Relaxed structures from a DFT study of an O vacancy near the interface of amorphous HfO2 on amorphous In2O3

They can include metastable forms and reference structures, such as a clean host or a free molecule. Learned potentials proposed many of the starting structures, and made any amorphous part.

A reaction's end (H2Hf40In52O157), relaxed in r2SCAN:
251
Lattice="11 0 0 0 11 0 0 0 26.2338" pbc="T T T"
O 9.524 7.138 0.236
Hf 7.702 8.137 0.202
O 5.882 9.468 0.162
Hf 5.537 5.52 0.319
O 0.001 4.575 0.369
O 3.873 6.508 0.539
O 1.038 0.841 0.562
In 1.808 5.705 0.581
In 9.834 0.233 0.679
O 7.724 0.85 0.741
O 2.702 3.685 0.98
O 2.797 9.675 1.093
In 5.713 0.336 1.359
In 0.733 2.92 1.409
In 4.371 8.34 1.509
O 3.767 1.28 1.575
O 6.44 7.197 1.592
O 8.642 9.322 1.641
O 9.85 2.026 1.919
In 10.707 8.32 1.876
In 7.878 2.946 2.061
O 5.598 4.57 2.063
O 1.496 7.249 2.054
In 2.094 0.154 2.437
O 6.105 1.959 2.653
In 4.192 3.062 2.679
O 0.961 4.748 2.879
O 8.219 4.86 2.89
O 5.43 9.942 2.991
O 0.161 10.19 2.988
O 1.313 1.957 3.285
In 7.404 9.25 3.283
In 6.4 5.98 3.44
O 4.274 7.382 3.44
In 10.096 5.359 3.574
O 10.062 7.484 3.739
In 2.34 6.439 3.756
In 10.219 1.537 3.959
O 3.497 4.504 4.125
O 8.205 2.2 4.159
O 7.114 7.633 4.442
O 2.612 10.59 4.486
In 6.329 1.066 4.642
O 4.334 2.015 4.645
In 1.595 3.603 4.617
In 4.169 9.044 4.807
O 7.832 10.549 4.842
O 10.448 3.503 4.878
In 0.704 9.589 4.969
O 2.184 8.08 5.211
O 6.38 5.045 5.406
O 1.337 5.603 5.538
O 9.19 5.566 5.64
In 8.887 7.586 5.573
O 10.637 0.5 5.689
In 8.231 3.676 5.663
In 4.762 3.739 5.813
In 3.169 0.87 6.13
O 5.048 10.669 6.085
O 6.653 2.441 6.321
O 1.811 2.616 6.457
O 10.296 8.921 6.461
O 4.531 7.933 6.637
In 8.902 10.566 6.642
In 10.794 4.932 6.838
In 2.598 6.789 6.935
In 5.948 6.379 7.13
O 7.52 7.95 7.132
O 4.098 5.217 7.201
In 0.258 1.647 7.518
O 4.178 2.323 7.455
O 9.661 3.222 7.548
O 1.835 10.974 7.644
In 5.619 9.418 7.827
In 5.986 1.463 8.02
O 7.345 10.804 8.092
O 1.458 5.078 8.161
O 10.046 0.167 8.392
In 2.868 3.629 8.413
O 9.778 6.065 8.439
O 1.536 7.764 8.441
In 0.388 9.465 8.537
O 7.192 5.208 8.591
In 8.142 7.309 9.053
O 5.89 7.76 9.089
O 4.649 10.992 9.084
O 1.421 2.224 9.363
In 8.97 4.037 9.418
In 0.536 6.279 9.569
O 9.597 8.83 9.648
In 2.647 0.465 9.652
O 6.509 2.351 9.804
O 4.042 4.17 10.02
In 8.593 10.938 9.976
In 6.063 4.419 10.158
O 1.347 10.048 10.444
O 9.347 1.998 10.611
O 10.614 4.635 10.569
O 6.637 10.111 10.937
In 5.482 0.886 11
In 5.635 8.098 11.126
In 0.359 2.74 11.164
O 7.835 7.408 11.182
O 3.504 7.471 11.236
O 7.844 4.397 11.373
O 3.519 1.32 11.454
O 0.546 7.119 11.461
In 3.566 5.397 11.605
O 5.637 5.934 11.633
In 9.684 8.271 11.747
O 1.861 4.253 11.94
In 1.97 8.693 11.878
O 9.076 10.329 11.982
In 8.303 2.662 12.434
O 6.713 1.312 12.604
In 0.089 5.43 12.759
In 7.476 6.014 12.777
O 0.904 1.477 12.873
O 10.233 3.585 13.037
In 2.94 2.541 13.098
O 5.896 8.7 13.181
In 7.235 10.339 13.158
H 3.723 7.056 13.259
O 0.203 8.996 13.263
O 4.255 4.218 13.414
O 9.412 6.796 13.361
In 10.409 10.915 13.439
O 3.215 9.182 13.517
H 4.056 6.519 13.695
O 9.191 1.518 14.059
O 7.239 3.58 14.298
O 1.607 3.764 14.471
O 3.671 1.153 14.644
O 6.258 6.191 14.587
O 0.739 6.347 14.629
O 8.841 9.398 14.601
Hf 0.09 2.545 14.683
Hf 4.703 8.297 14.773
In 2.284 10.526 14.765
Hf 5.462 4.247 14.997
Hf 10.47 7.996 15.053
O 6.886 0.325 15.173
O 0.477 0.458 15.242
Hf 2.267 5.368 15.588
O 1.265 8.796 15.634
Hf 7.967 2.148 15.663
O 9.682 3.546 15.744
O 6.383 8.549 15.846
O 3.425 7.067 15.976
O 3.632 3.905 16.076
O 3.929 9.758 16.055
Hf 4.965 0.659 16.207
O 9.113 6.437 16.188
O 5.931 2.556 16.338
Hf 7.155 6.825 16.545
Hf 8.091 10.001 16.474
O 9.155 0.764 16.619
O 0.903 2.373 16.705
O 5.79 5.282 16.814
O 10.034 9.197 16.852
Hf 9.387 4.688 17.332
Hf 2.309 8.469 17.287
O 1.623 5.012 17.356
Hf 0.105 0.699 17.457
O 6.268 10.719 17.517
O 3.655 1.129 17.646
O 8.07 3.158 17.564
Hf 2.604 3.025 17.709
O 7.844 8.31 17.805
O 1.542 10.309 17.847
Hf 6.309 3.917 18.139
O 0.729 7.439 18.07
O 7.694 5.578 18.315
O 4.449 3.361 18.606
O 10.601 4.438 18.828
Hf 9.976 8.577 18.832
O 8.537 10.317 18.804
O 1.51 1.571 19.02
O 10.08 1.55 19.046
O 3.225 8.977 19.096
Hf 6.601 9.634 19.129
O 5.847 7.786 19.327
Hf 2.949 0.067 19.395
Hf 1.211 5.802 19.386
O 3.155 6.244 19.505
O 2.144 3.852 19.607
O 9.072 7.187 19.916
O 4.97 10.62 19.957
Hf 0.248 2.889 20.148
O 6.141 4.447 20.151
O 10.56 9.895 20.222
Hf 7.159 6.39 20.263
Hf 8.95 0.571 20.424
Hf 4.034 7.638 20.474
O 7.208 1.775 20.567
Hf 4.113 3.596 20.566
O 0.504 7.406 20.588
O 3.689 1.639 20.784
O 7.23 10.212 21.034
O 0.323 4.885 21.183
O 1.973 10.684 21.211
O 9.591 2.455 21.348
O 8.463 5.092 21.283
O 5.479 6.664 21.505
Hf 5.653 0.722 21.563
Hf 0.869 9.058 21.73
Hf 7.47 3.453 21.84
Hf 9.918 6.492 21.847
O 1.114 2.437 21.982
O 3.214 4.7 21.964
O 7.811 7.55 21.99
O 2.785 8.016 22.005
O 5.387 2.798 22.166
O 9.345 0.089 22.36
O 10.022 8.494 22.613
O 4.26 10.901 22.729
Hf 2.489 1.031 22.828
Hf 8.059 9.532 22.877
Hf 1.335 4.411 23.027
O 6.464 4.769 23.16
O 0.67 6.441 23.178
Hf 10.236 1.75 23.305
Hf 6.497 6.788 23.396
O 6.794 0.289 23.479
O 8.217 2.734 23.513
Hf 4.452 4.381 23.622
O 6.158 8.814 23.585
O 0.823 0.566 23.81
O 2.993 2.807 23.8
O 1.168 9.015 23.8
O 9.226 6.255 23.875
O 10.756 3.633 23.986
O 4.581 6.415 23.985
Hf 2.633 7.292 23.999
O 2.517 5.212 24.491
Hf 5.04 10.271 24.539
Hf 10.478 7.861 24.679
O 8.577 8.976 24.77
O 3.142 0.419 24.864
O 3.526 8.905 24.872
O 9.374 1.079 25.028
Hf 7.449 1.749 25.125
In 9.396 4.749 25.334
O 6.919 6.514 25.406
O 4.977 3.886 25.506
O 5.489 1.127 25.555
O 1.284 7.355 25.582
Hf 1.789 10.068 25.56
In 3.534 2.24 25.872
O 7.854 3.558 26.162
O 10.87 9.488 26.208

A reaction's end (H2Hf40In52O157), relaxed in r2SCAN:
251
Lattice="11 0 0 0 11 0 0 0 26.2338" pbc="T T T"
O 10.877 9.491 0.006
Hf 7.709 8.139 0.216
Hf 5.559 5.495 0.325
O 9.518 7.157 0.27
O 5.827 9.472 0.254
O 10.984 4.569 0.391
O 3.872 6.462 0.521
In 9.831 0.234 0.63
O 1.055 0.836 0.559
In 1.792 5.7 0.582
O 7.726 0.867 0.737
O 2.711 3.683 0.985
O 2.784 9.682 1.107
In 5.72 0.347 1.387
In 0.752 2.912 1.409
In 4.307 8.297 1.424
O 3.771 1.277 1.588
O 6.476 7.189 1.633
O 8.649 9.337 1.673
O 9.891 1.987 1.888
In 10.708 8.325 1.899
In 7.916 2.871 2.039
O 5.561 4.612 2.099
O 1.504 7.258 2.075
In 2.111 0.152 2.447
O 6.086 2.022 2.633
In 4.173 3.072 2.696
O 0.998 4.759 2.878
O 8.243 4.739 2.992
O 0.183 10.189 3.054
O 5.605 10.168 3.222
O 1.358 1.955 3.279
In 7.47 9.186 3.343
In 6.488 5.934 3.449
O 4.237 7.504 3.4
In 10.136 5.335 3.613
In 2.338 6.441 3.789
O 10.04 7.46 3.754
In 10.27 1.429 3.913
O 8.225 2.001 4.088
O 3.481 4.512 4.17
O 7.165 7.566 4.491
O 2.654 10.556 4.498
In 6.311 0.951 4.57
O 4.324 1.996 4.649
O 10.412 3.418 4.749
In 1.554 3.607 4.652
In 4.205 9.043 4.861
O 7.864 10.441 4.945
In 0.762 9.578 5.025
O 2.217 8.042 5.282
O 6.39 5 5.411
In 8.271 3.565 5.519
O 1.237 5.585 5.551
O 10.687 0.46 5.686
O 9.2 5.474 5.657
In 8.953 7.507 5.662
In 4.768 3.711 5.821
In 3.171 0.864 6.137
O 6.653 2.377 6.228
O 5.063 10.681 6.174
O 1.801 2.539 6.419
O 10.348 8.895 6.47
O 4.593 7.909 6.649
In 8.965 10.541 6.669
In 10.721 4.911 7.009
In 2.583 6.72 6.993
In 5.996 6.334 7.148
O 4.147 5.196 7.232
O 7.561 7.894 7.172
O 9.575 3.076 7.391
In 0.303 1.58 7.524
O 4.173 2.335 7.478
O 1.863 10.886 7.62
In 5.966 1.366 7.895
In 5.697 9.327 7.882
O 1.533 5.006 8.114
O 7.376 10.766 8.086
O 10.042 6.465 8.259
O 10.099 0.102 8.396
In 2.942 3.616 8.563
O 7.237 5.149 8.605
O 1.651 7.677 8.571
In 0.375 9.286 8.58
O 4.686 10.951 9.043
In 8.247 7.17 9.079
O 5.962 7.646 9.114
O 1.476 2.16 9.343
In 8.614 3.462 9.309
In 2.643 0.361 9.626
O 6.581 2.408 9.615
In 0.632 6.04 9.69
O 9.556 8.85 9.684
O 10.371 4.328 9.89
In 8.61 10.794 9.994
O 4.019 4.26 10.182
In 6.009 4.539 10.232
O 1.332 9.993 10.454
O 9.284 1.802 10.625
In 5.565 0.829 10.892
O 6.673 10.021 10.868
In 0.305 2.893 11.057
O 3.599 7.53 11.113
O 7.913 7.304 11.188
In 5.684 8.034 11.171
O 3.594 1.231 11.339
O 7.799 4.286 11.325
O 1.579 4.668 11.408
O 0.475 7.141 11.433
O 5.676 5.945 11.81
In 9.703 8.258 11.799
In 3.538 5.508 11.883
In 2.013 8.594 11.857
O 9.055 10.28 12.047
In 8.287 2.604 12.431
O 6.726 1.21 12.52
O 0.947 1.596 12.721
In 7.67 5.887 12.764
O 10.235 3.712 12.872
In 3.03 2.336 13.049
In 0.307 5.53 12.971
O 4.388 3.883 13.19
O 5.861 8.683 13.215
In 7.227 10.273 13.214
H 2.564 6.276 13.346
O 0.229 9.031 13.28
In 10.522 10.989 13.299
O 9.529 6.8 13.399
O 3.171 9.131 13.52
O 9.283 1.562 14.002
O 7.228 3.477 14.177
O 1.633 3.898 14.187
O 3.668 1.073 14.594
Hf 0.122 2.656 14.579
H 4.323 5.992 14.568
O 6.758 6.013 14.627
O 8.748 9.313 14.66
Hf 4.576 8.241 14.777
In 2.266 10.476 14.788
Hf 5.455 4.298 14.865
O 0.642 6.332 14.929
O 6.911 0.37 15.147
O 0.514 0.562 15.126
Hf 10.446 8.021 15.122
Hf 2.464 5.498 15.451
Hf 7.974 2.207 15.617
O 9.694 3.636 15.64
O 1.216 8.864 15.68
O 3.613 3.857 15.929
O 6.234 8.48 15.872
O 3.925 9.801 16.027
Hf 4.956 0.683 16.186
O 3.313 7.238 16.178
O 5.932 2.617 16.278
O 9.189 6.552 16.283
Hf 7.151 6.84 16.493
Hf 8.09 10.067 16.47
O 9.163 0.826 16.584
O 0.911 2.472 16.59
O 5.718 5.35 16.759
O 10.049 9.349 16.883
Hf 9.42 4.756 17.264
O 1.802 5.095 17.323
Hf 0.111 0.787 17.384
Hf 2.231 8.514 17.361
O 8.072 3.243 17.474
O 6.257 10.746 17.48
O 3.676 1.178 17.62
Hf 2.589 3.153 17.632
O 7.85 8.383 17.788
O 1.533 10.416 17.839
Hf 6.283 3.985 18.047
O 0.653 7.492 18.116
O 7.677 5.617 18.277
O 4.424 3.441 18.557
O 10.646 4.466 18.755
Hf 9.904 8.633 18.806
O 8.496 10.394 18.809
O 1.513 1.68 18.94
O 10.096 1.566 19.028
O 3.184 9.048 19.144
Hf 6.582 9.684 19.113
Hf 2.938 0.154 19.353
Hf 1.22 5.839 19.358
O 5.847 7.839 19.35
O 3.154 6.304 19.542
O 2.145 3.91 19.617
O 9.07 7.201 19.914
O 4.964 10.698 19.922
Hf 0.253 2.933 20.117
O 6.143 4.47 20.109
Hf 7.154 6.412 20.228
O 10.511 9.902 20.24
Hf 8.957 0.6 20.419
Hf 4.103 3.653 20.523
Hf 4.035 7.698 20.491
O 7.211 1.796 20.58
O 0.527 7.417 20.64
O 3.679 1.693 20.775
O 7.202 10.234 21.049
O 0.298 4.909 21.167
O 1.945 10.74 21.192
O 9.596 2.483 21.332
O 8.446 5.127 21.288
Hf 5.64 0.763 21.54
O 5.481 6.678 21.503
Hf 0.858 9.094 21.724
Hf 7.458 3.485 21.827
Hf 9.917 6.523 21.833
O 1.107 2.464 21.972
O 3.209 4.718 21.968
O 7.807 7.584 21.998
O 2.796 8.066 22.036
O 5.383 2.836 22.152
O 9.333 0.115 22.367
O 10.02 8.518 22.633
O 4.263 10.92 22.727
Hf 2.482 1.056 22.807
Hf 8.055 9.551 22.878
Hf 1.331 4.438 23.007
O 6.464 4.785 23.182
O 0.664 6.451 23.193
Hf 10.24 1.776 23.278
Hf 6.486 6.804 23.381
O 6.791 0.316 23.503
O 8.218 2.768 23.508
Hf 4.446 4.393 23.611
O 6.164 8.833 23.632
O 0.822 0.586 23.804
O 3.001 2.814 23.802
O 1.161 9.027 23.816
O 9.226 6.272 23.894
O 10.765 3.646 23.988
O 4.568 6.431 23.971
Hf 2.627 7.303 24.001
O 2.508 5.219 24.492
Hf 5.031 10.297 24.536
Hf 10.474 7.865 24.684
O 8.581 9.004 24.795
O 3.142 0.429 24.862
O 3.526 8.91 24.907
O 9.369 1.109 25.013
Hf 7.441 1.76 25.098
In 9.401 4.729 25.311
O 6.896 6.549 25.416
O 4.983 3.884 25.505
O 5.489 1.126 25.575
O 1.276 7.356 25.599
Hf 1.784 10.088 25.552
In 3.544 2.243 25.871
O 7.844 3.58 26.174

A reaction's end (H2Hf40In52O157), relaxed in r2SCAN:
251
Lattice="11 0 0 0 11 0 0 0 26.2338" pbc="T T T"
Hf 7.707 8.127 0.244
O 5.829 9.473 0.228
Hf 5.505 5.532 0.307
O 9.518 7.152 0.281
O 10.97 4.559 0.386
O 1.045 0.847 0.538
O 3.817 6.495 0.502
In 9.826 0.221 0.668
O 7.727 0.824 0.725
In 1.753 5.705 0.702
O 2.699 3.691 0.973
O 2.783 9.72 1.087
In 5.717 0.354 1.38
In 0.738 2.898 1.379
In 4.284 8.318 1.438
O 3.772 1.297 1.577
O 6.41 7.206 1.596
O 8.652 9.329 1.671
O 9.865 2.004 1.889
In 10.717 8.357 1.915
In 7.909 2.94 2.041
O 5.556 4.633 2.066
O 1.537 7.338 2.096
In 2.108 0.183 2.445
O 6.101 2.04 2.603
In 4.184 3.098 2.684
O 1.001 4.826 2.854
O 8.242 4.855 2.869
O 0.165 10.24 3.02
O 5.576 10.188 3.198
O 1.336 1.996 3.26
In 6.462 5.984 3.427
O 4.25 7.518 3.407
In 7.463 9.271 3.351
In 10.113 5.371 3.576
In 2.345 6.504 3.819
O 10.096 7.499 3.77
In 10.245 1.509 3.931
O 8.219 2.148 4.105
O 3.497 4.553 4.148
O 7.181 7.616 4.454
O 2.64 10.612 4.48
In 6.314 1.031 4.571
O 4.335 2.043 4.635
In 1.587 3.644 4.619
O 10.445 3.5 4.787
In 4.194 9.099 4.833
O 7.884 10.557 4.908
In 0.744 9.632 5.004
O 2.205 8.113 5.296
O 6.385 5.051 5.389
In 8.258 3.638 5.599
O 9.189 5.537 5.626
O 1.318 5.626 5.564
In 8.959 7.572 5.633
O 10.686 0.523 5.688
In 4.759 3.762 5.82
In 3.177 0.91 6.13
O 5.06 10.725 6.145
O 6.651 2.439 6.251
O 1.822 2.607 6.42
O 10.346 8.953 6.487
O 4.58 7.947 6.618
In 8.959 10.604 6.666
In 10.771 4.962 6.907
In 2.607 6.797 7.011
In 5.994 6.393 7.095
O 7.55 7.954 7.144
O 4.153 5.236 7.268
In 0.313 1.649 7.522
O 4.184 2.37 7.483
O 9.628 3.183 7.474
O 1.867 10.952 7.636
In 5.682 9.409 7.817
In 5.995 1.443 7.932
O 7.383 10.82 8.099
O 1.504 5.047 8.156
O 10.032 6.444 8.231
O 10.105 0.173 8.404
In 2.946 3.669 8.532
In 0.381 9.365 8.541
O 7.269 5.22 8.614
O 1.677 7.744 8.631
In 8.262 7.226 9.015
O 4.706 0.015 9.077
O 5.901 7.731 9.067
O 1.471 2.237 9.383
In 8.694 3.608 9.377
In 2.665 0.434 9.619
O 6.608 2.485 9.657
In 0.59 6.132 9.658
O 9.548 8.887 9.68
In 8.639 10.889 9.979
O 4.008 4.226 10.218
In 6 4.584 10.17
O 10.34 4.517 10.25
O 1.279 10.11 10.442
O 9.308 1.904 10.674
In 5.574 0.96 10.914
O 6.697 10.147 10.922
In 0.341 2.884 11.111
O 7.852 7.325 11.146
In 5.82 8.164 11.067
O 3.535 7.644 11.318
O 3.583 1.208 11.411
O 0.398 7.191 11.443
O 7.695 4.361 11.454
O 1.623 4.738 11.603
O 5.579 6.056 11.702
In 9.596 8.291 11.782
In 1.792 8.749 11.87
In 3.58 5.362 11.973
O 9.046 10.328 12.047
H 3.79 7.875 12.232
In 8.29 2.678 12.485
O 6.694 1.324 12.606
O 0.932 1.551 12.786
In 0.057 5.537 12.847
In 7.44 5.984 12.813
O 10.24 3.651 12.974
In 3.037 2.263 13.124
O 5.849 8.711 13.153
In 7.2 10.355 13.201
O 4.452 3.799 13.264
O 0.173 9.018 13.323
O 9.345 6.818 13.399
In 10.456 10.973 13.382
O 3.144 8.985 13.529
H 3.439 6.253 13.768
O 9.249 1.556 14.06
O 1.685 3.812 14.253
O 7.311 3.61 14.359
O 3.681 0.966 14.646
Hf 0.158 2.601 14.62
O 6.134 6.176 14.572
O 8.8 9.357 14.643
O 0.638 6.313 14.746
Hf 4.677 8.104 14.739
In 2.279 10.367 14.816
Hf 5.454 4.17 14.964
Hf 10.411 8.009 15.118
O 6.921 0.32 15.183
O 0.529 0.477 15.176
Hf 2.297 5.414 15.516
Hf 8.006 2.135 15.677
O 9.752 3.55 15.74
O 1.239 8.739 15.698
O 6.332 8.495 15.817
O 3.624 3.883 15.975
O 3.417 7.048 16.128
O 3.934 9.653 16.061
Hf 4.973 0.568 16.225
O 9.069 6.434 16.186
O 5.94 2.513 16.32
Hf 8.093 9.982 16.494
O 9.191 0.736 16.619
O 0.978 2.392 16.615
Hf 7.118 6.809 16.564
O 5.799 5.226 16.803
O 10.013 9.153 16.883
Hf 9.396 4.694 17.313
O 1.7 5.009 17.339
Hf 2.333 8.429 17.338
Hf 0.157 0.735 17.415
O 8.101 3.147 17.546
O 6.281 10.675 17.521
O 3.68 1.105 17.634
Hf 2.622 3.065 17.68
O 7.796 8.291 17.806
O 1.534 10.31 17.85
Hf 6.329 3.889 18.132
O 0.72 7.419 18.096
O 7.692 5.557 18.328
O 4.456 3.358 18.583
O 10.628 4.423 18.791
O 8.543 10.287 18.817
Hf 10.005 8.566 18.877
O 10.115 1.519 19.033
O 1.534 1.603 18.964
O 3.213 8.982 19.142
Hf 6.608 9.606 19.151
Hf 2.955 0.071 19.39
Hf 1.222 5.791 19.379
O 5.836 7.771 19.36
O 3.154 6.264 19.512
O 2.162 3.854 19.607
O 9.062 7.185 19.926
O 4.982 10.624 19.947
Hf 0.262 2.884 20.135
O 6.144 4.427 20.148
Hf 7.155 6.371 20.278
O 10.558 9.89 20.267
Hf 8.972 0.55 20.421
Hf 4.032 7.631 20.517
O 7.222 1.757 20.561
Hf 4.125 3.581 20.554
O 0.496 7.413 20.598
O 3.688 1.628 20.786
O 7.233 10.193 21.05
O 0.324 4.879 21.164
O 1.974 10.675 21.209
O 9.608 2.439 21.332
O 8.471 5.081 21.289
O 5.481 6.646 21.531
Hf 5.668 0.707 21.566
Hf 7.478 3.437 21.838
Hf 0.879 9.048 21.766
O 3.233 4.688 21.944
Hf 9.921 6.489 21.859
O 1.126 2.424 21.967
O 7.816 7.538 22.007
O 2.784 7.999 22.051
O 5.402 2.779 22.16
O 9.342 0.082 22.368
O 10.024 8.486 22.642
O 4.271 10.876 22.726
Hf 2.51 1.027 22.814
Hf 8.064 9.521 22.897
Hf 1.348 4.405 23.009
O 6.477 4.757 23.162
O 0.667 6.422 23.173
Hf 10.25 1.736 23.293
Hf 6.514 6.774 23.422
O 6.8 0.278 23.483
O 8.237 2.724 23.506
Hf 4.456 4.377 23.616
O 6.162 8.803 23.616
O 0.84 0.54 23.795
O 3.009 2.797 23.786
O 1.165 8.983 23.844
O 9.222 6.244 23.895
O 10.776 3.615 23.978
O 4.601 6.405 24.023
Hf 2.628 7.266 24.055
O 2.538 5.189 24.451
Hf 5.036 10.264 24.553
Hf 10.47 7.843 24.715
O 8.567 8.968 24.799
O 3.156 0.429 24.85
O 3.517 8.9 24.913
O 9.388 1.065 25.015
Hf 7.455 1.729 25.117
In 9.399 4.703 25.31
O 6.928 6.509 25.43
O 4.986 3.879 25.502
Hf 1.778 10.113 25.548
O 5.496 1.117 25.553
O 1.249 7.27 25.606
In 3.552 2.247 25.871
O 7.863 3.531 26.148
O 10.88 9.482 26.225

A reaction's end (H2Hf40In52O157), relaxed in r2SCAN:
251
Lattice="11 0 0 0 11 0 0 0 26.2338" pbc="T T T"
Hf 7.712 8.128 0.244
O 5.836 9.475 0.226
Hf 5.512 5.535 0.311
O 9.525 7.16 0.285
O 10.975 4.555 0.362
O 1.042 0.852 0.545
O 3.822 6.494 0.51
In 9.831 0.223 0.685
O 7.728 0.824 0.731
In 1.759 5.696 0.668
O 2.693 3.687 0.976
O 2.78 9.715 1.096
In 5.715 0.356 1.38
In 0.725 2.907 1.39
In 4.295 8.323 1.437
O 3.767 1.294 1.577
O 6.406 7.212 1.592
O 8.648 9.334 1.669
O 9.852 2.014 1.905
In 10.71 8.351 1.911
In 7.896 2.957 2.043
O 5.565 4.632 2.069
O 1.518 7.311 2.075
In 2.096 0.186 2.448
O 6.096 2.037 2.607
In 4.182 3.101 2.67
O 0.966 4.798 2.844
O 8.239 4.884 2.834
O 0.151 10.239 3.003
O 5.561 10.184 3.189
O 1.314 1.992 3.274
In 7.458 9.285 3.347
In 6.46 5.994 3.429
O 4.249 7.519 3.407
In 10.099 5.389 3.568
In 2.345 6.501 3.789
O 10.092 7.519 3.782
In 10.22 1.538 3.952
O 8.201 2.197 4.12
O 3.486 4.558 4.12
O 7.171 7.632 4.446
O 2.609 10.626 4.491
In 6.294 1.04 4.578
O 4.312 2.051 4.627
In 1.587 3.646 4.605
O 10.449 3.512 4.847
In 4.172 9.108 4.826
O 7.878 10.592 4.888
In 0.703 9.625 4.986
O 2.182 8.122 5.246
O 6.371 5.067 5.403
O 1.306 5.636 5.531
In 8.218 3.657 5.633
O 9.157 5.546 5.583
O 10.657 0.537 5.7
In 8.927 7.575 5.652
In 4.75 3.768 5.801
In 3.16 0.919 6.132
O 5.036 10.724 6.129
O 6.628 2.437 6.267
O 1.805 2.654 6.447
O 10.306 8.972 6.482
O 4.532 7.966 6.632
In 8.918 10.612 6.669
In 10.75 4.942 6.836
In 2.569 6.822 6.961
In 5.937 6.403 7.129
O 7.495 7.985 7.13
O 4.083 5.253 7.194
In 0.267 1.68 7.519
O 4.169 2.377 7.465
O 9.6 3.22 7.527
O 1.838 0.001 7.642
In 5.64 9.434 7.824
In 5.978 1.484 7.978
O 7.354 10.841 8.115
O 1.418 5.095 8.156
O 9.826 6.336 8.196
O 10.06 0.205 8.414
In 2.861 3.683 8.425
O 1.544 7.787 8.489
In 0.376 9.472 8.545
O 7.194 5.225 8.669
In 8.141 7.292 9.045
O 4.675 0.034 9.082
O 5.902 7.764 9.079
O 1.426 2.261 9.368
In 8.741 3.783 9.433
In 0.423 6.286 9.528
In 2.647 0.473 9.63
O 6.534 2.481 9.733
O 9.566 8.866 9.667
In 8.608 10.914 9.991
O 3.947 4.344 10.053
In 5.96 4.532 10.245
O 10.39 4.643 10.418
O 1.289 10.126 10.458
O 9.295 1.986 10.656
O 6.652 10.146 10.944
In 5.548 0.952 10.953
O 3.505 7.752 10.977
In 0.335 2.865 11.122
In 5.631 8.186 11.099
O 7.808 7.409 11.174
O 3.562 1.29 11.403
O 0.519 7.146 11.428
O 7.691 4.401 11.499
In 3.365 5.754 11.479
O 5.491 6.044 11.711
O 1.757 4.484 11.833
In 9.655 8.28 11.757
In 1.942 8.748 11.86
O 9.066 10.329 12.016
In 8.296 2.694 12.513
O 6.71 1.326 12.62
O 0.9 1.514 12.795
In 0.053 5.496 12.77
In 7.393 6.085 12.797
O 10.249 3.619 13.018
In 2.947 2.326 13.093
O 5.934 8.664 13.182
In 7.227 10.344 13.181
O 4.524 3.78 13.293
O 0.216 8.994 13.283
H 3.98 4.601 13.369
O 9.374 6.819 13.364
In 10.454 10.929 13.405
O 3.212 9.017 13.54
H 3.433 6.024 13.705
O 9.246 1.519 14.075
O 7.319 3.553 14.405
O 1.72 3.721 14.355
O 3.696 1.012 14.627
Hf 0.15 2.561 14.649
O 6.163 6.144 14.61
O 8.843 9.367 14.62
O 0.65 6.276 14.709
Hf 4.699 8.104 14.71
In 2.307 10.387 14.798
Hf 5.533 4.152 15.098
Hf 10.443 7.983 15.081
O 6.93 0.298 15.187
O 0.541 0.456 15.197
Hf 2.296 5.399 15.504
Hf 8.029 2.09 15.712
O 1.26 8.732 15.673
O 9.755 3.514 15.765
O 6.358 8.478 15.825
O 3.671 3.885 15.991
O 3.43 7.036 16.085
O 3.958 9.654 16.055
Hf 4.979 0.551 16.212
O 9.073 6.407 16.183
O 5.977 2.49 16.387
Hf 8.109 9.947 16.486
O 9.214 0.695 16.636
Hf 7.137 6.798 16.589
O 0.981 2.372 16.654
O 5.843 5.197 16.866
O 10.021 9.099 16.87
Hf 9.413 4.676 17.326
O 1.73 4.994 17.345
Hf 2.353 8.422 17.313
Hf 0.175 0.716 17.437
O 6.297 10.662 17.52
O 3.692 1.093 17.63
O 8.138 3.116 17.589
Hf 2.644 3.051 17.685
O 7.816 8.275 17.821
O 1.552 10.289 17.851
O 0.754 7.405 18.09
Hf 6.379 3.849 18.206
O 7.727 5.534 18.363
O 4.482 3.346 18.6
O 10.652 4.417 18.798
O 8.563 10.271 18.821
Hf 10.028 8.552 18.875
O 10.129 1.512 19.044
O 1.554 1.581 18.986
O 3.235 8.963 19.127
Hf 6.624 9.601 19.15
Hf 2.973 0.055 19.391
Hf 1.248 5.78 19.377
O 5.856 7.761 19.362
O 3.184 6.236 19.531
O 2.179 3.837 19.612
O 9.08 7.185 19.938
O 4.994 10.612 19.954
Hf 0.278 2.874 20.141
O 6.156 4.426 20.187
Hf 7.173 6.375 20.294
O 10.58 9.886 20.26
Hf 8.982 0.544 20.423
Hf 4.048 7.626 20.514
O 7.228 1.765 20.551
Hf 4.128 3.575 20.566
O 0.513 7.407 20.59
O 3.706 1.619 20.792
O 7.246 10.198 21.05
O 0.343 4.872 21.167
O 1.994 10.664 21.212
O 9.617 2.433 21.339
O 8.487 5.076 21.303
O 5.494 6.649 21.541
Hf 5.678 0.705 21.568
Hf 0.892 9.041 21.761
Hf 7.489 3.435 21.85
Hf 9.941 6.482 21.861
O 1.14 2.417 21.971
O 3.243 4.685 21.959
O 7.825 7.538 22.013
O 2.798 7.995 22.048
O 5.412 2.772 22.176
O 9.354 0.075 22.368
O 10.036 8.482 22.64
O 4.283 10.874 22.73
Hf 2.519 1.019 22.817
Hf 8.073 9.519 22.898
Hf 1.359 4.4 23.015
O 6.488 4.754 23.174
O 0.684 6.42 23.171
Hf 10.258 1.728 23.301
Hf 6.521 6.774 23.428
O 6.811 0.276 23.486
O 8.248 2.721 23.518
Hf 4.468 4.37 23.626
O 6.169 8.801 23.619
O 0.848 0.537 23.8
O 3.014 2.792 23.792
O 1.176 8.984 23.838
O 9.236 6.244 23.897
O 10.782 3.611 23.972
O 4.61 6.399 24.033
Hf 2.638 7.265 24.05
O 2.541 5.188 24.467
Hf 5.043 10.262 24.556
Hf 10.477 7.846 24.714
O 8.573 8.966 24.797
O 3.16 0.421 24.854
O 3.526 8.896 24.917
O 9.396 1.06 25.024
Hf 7.46 1.721 25.123
In 9.395 4.692 25.298
O 6.94 6.504 25.434
O 4.984 3.877 25.515
O 5.498 1.116 25.553
O 1.258 7.283 25.6
Hf 1.781 10.104 25.552
In 3.545 2.242 25.873
O 7.86 3.528 26.147
O 10.882 9.486 26.222
